Relaxed structures from a DFT study of NH adsorbed on Ru(10-11)

They can include metastable forms and reference structures, such as a clean host or a free molecule. Learned potentials proposed many of the starting structures, and made any amorphous part.

A slab (HNRu56), relaxed in rev-vdW-DF2 with the first 28 atoms held:
58
Lattice="9.7555 0 0 -4.8777 9.4871 0 0 0 22.5" pbc="T T F"
Ru 3.493 0 6
Ru 8.371 1.355 6
Ru 3.493 2.711 6
Ru -1.385 4.066 6
Ru 3.493 5.421 6
Ru -1.385 6.777 6
Ru 3.493 8.132 6
Ru 0.866 0 6.343
Ru 5.743 1.355 6.343
Ru 0.866 2.711 6.343
Ru 5.744 4.066 6.343
Ru 0.866 5.421 6.343
Ru 5.744 6.777 6.343
Ru 0.866 8.132 6.343
Ru 7.241 0 8.058
Ru 2.363 1.355 8.058
Ru 7.241 2.711 8.058
Ru 2.363 4.066 8.058
Ru -2.515 5.421 8.058
Ru 2.363 6.777 8.058
Ru -2.515 8.132 8.058
Ru 4.614 0 8.401
Ru -0.264 1.355 8.401
Ru 4.614 2.711 8.401
Ru -0.264 4.066 8.401
Ru 4.614 5.421 8.401
Ru -0.264 6.777 8.401
Ru 4.614 8.132 8.401
Ru 6.105 1.363 10.146
Ru 1.221 2.717 10.143
Ru 6.103 6.786 10.141
Ru 1.229 8.137 10.146
Ru 1.234 0.006 10.159
Ru 6.092 4.072 10.153
Ru 1.218 5.43 10.154
Ru 8.352 0.004 10.446
Ru 3.475 1.37 10.478
Ru 8.35 2.712 10.494
Ru 3.469 4.075 10.488
Ru -1.409 5.423 10.49
Ru 3.474 6.784 10.492
Ru -1.403 8.129 10.478
Ru 5 0.003 12.125
Ru 5.007 2.708 12.148
Ru 0.126 4.079 12.145
Ru 5.006 5.424 12.144
Ru 0.134 6.791 12.146
Ru 0.121 1.34 12.194
Ru 5.001 8.163 12.193
Ru 2.391 0.009 12.435
Ru 2.322 2.71 12.425
Ru 7.208 4.073 12.423
Ru 2.333 5.421 12.428
Ru -2.553 6.793 12.424
Ru 7.231 1.396 12.474
Ru 2.356 8.101 12.478
N 8.597 0.002 13.318
H 8.706 0.001 14.342

A slab (HNRu56), relaxed in rev-vdW-DF2 with the first 28 atoms held:
58
Lattice="9.7555 0 0 -4.8777 9.4871 0 0 0 22.5" pbc="T T F"
Ru 3.493 0 6
Ru 8.371 1.355 6
Ru 3.493 2.711 6
Ru -1.385 4.066 6
Ru 3.493 5.421 6
Ru -1.385 6.777 6
Ru 3.493 8.132 6
Ru 0.866 0 6.343
Ru 5.743 1.355 6.343
Ru 0.866 2.711 6.343
Ru 5.744 4.066 6.343
Ru 0.866 5.421 6.343
Ru 5.744 6.777 6.343
Ru 0.866 8.132 6.343
Ru 7.241 0 8.058
Ru 2.363 1.355 8.058
Ru 7.241 2.711 8.058
Ru 2.363 4.066 8.058
Ru -2.515 5.421 8.058
Ru 2.363 6.777 8.058
Ru -2.515 8.132 8.058
Ru 4.614 0 8.401
Ru -0.264 1.355 8.401
Ru 4.614 2.711 8.401
Ru -0.264 4.066 8.401
Ru 4.614 5.421 8.401
Ru -0.264 6.777 8.401
Ru 4.614 8.132 8.401
Ru 1.22 0.007 10.149
Ru 6.113 1.379 10.162
Ru 1.221 2.715 10.15
Ru 6.106 4.071 10.15
Ru 1.229 5.431 10.152
Ru 6.098 6.791 10.15
Ru 1.236 8.123 10.159
Ru 8.344 0.004 10.475
Ru 3.491 1.355 10.487
Ru -1.387 2.736 10.456
Ru 3.471 4.073 10.489
Ru -1.41 5.426 10.488
Ru 3.492 6.761 10.457
Ru -1.384 8.144 10.488
Ru 0.115 1.368 12.137
Ru 4.984 2.756 12.145
Ru 0.136 4.065 12.139
Ru 5.017 5.438 12.143
Ru 0.109 6.742 12.143
Ru 4.989 8.134 12.138
Ru 5.011 0.008 12.179
Ru 2.329 0.007 12.414
Ru 2.343 2.705 12.425
Ru 7.221 4.055 12.423
Ru 2.346 5.441 12.429
Ru -2.531 6.797 12.425
Ru 7.224 1.373 12.507
Ru 2.343 8.125 12.503
N 6.342 0.009 13.689
H 6.174 0.012 14.701

A slab (HNRu56), relaxed in rev-vdW-DF2 with the first 28 atoms held:
58
Lattice="9.7555 0 0 -4.8777 9.4871 0 0 0 22.5" pbc="T T F"
Ru 3.493 0 6
Ru 8.371 1.355 6
Ru 3.493 2.711 6
Ru -1.385 4.066 6
Ru 3.493 5.421 6
Ru -1.385 6.777 6
Ru 3.493 8.132 6
Ru 0.866 0 6.343
Ru 5.743 1.355 6.343
Ru 0.866 2.711 6.343
Ru 5.744 4.066 6.343
Ru 0.866 5.421 6.343
Ru 5.744 6.777 6.343
Ru 0.866 8.132 6.343
Ru 7.241 0 8.058
Ru 2.363 1.355 8.058
Ru 7.241 2.711 8.058
Ru 2.363 4.066 8.058
Ru -2.515 5.421 8.058
Ru 2.363 6.777 8.058
Ru -2.515 8.132 8.058
Ru 4.614 0 8.401
Ru -0.264 1.355 8.401
Ru 4.614 2.711 8.401
Ru -0.264 4.066 8.401
Ru 4.614 5.421 8.401
Ru -0.264 6.777 8.401
Ru 4.614 8.132 8.401
Ru 6.106 4.071 10.148
Ru 1.237 5.429 10.14
Ru 6.105 6.784 10.148
Ru 1.214 0.005 10.15
Ru 6.092 1.365 10.151
Ru 1.221 2.719 10.154
Ru 1.221 8.141 10.153
Ru 8.356 0.007 10.496
Ru 3.477 1.359 10.495
Ru 8.354 2.717 10.486
Ru 3.469 4.065 10.476
Ru -1.387 5.426 10.492
Ru 3.466 6.788 10.478
Ru -1.402 8.137 10.482
Ru 5.001 2.715 12.149
Ru 5.003 5.423 12.136
Ru 5.007 0.005 12.15
Ru 0.131 1.366 12.152
Ru 0.121 4.082 12.199
Ru 0.119 6.78 12.196
Ru 5 8.134 12.151
Ru 7.214 1.373 12.427
Ru 2.368 2.661 12.425
Ru 7.197 4.068 12.427
Ru -2.557 6.782 12.421
Ru 2.366 8.2 12.427
Ru -2.542 9.479 12.426
Ru 2.408 5.428 12.463
N 0.755 5.432 13.575
H 0.649 5.43 14.597
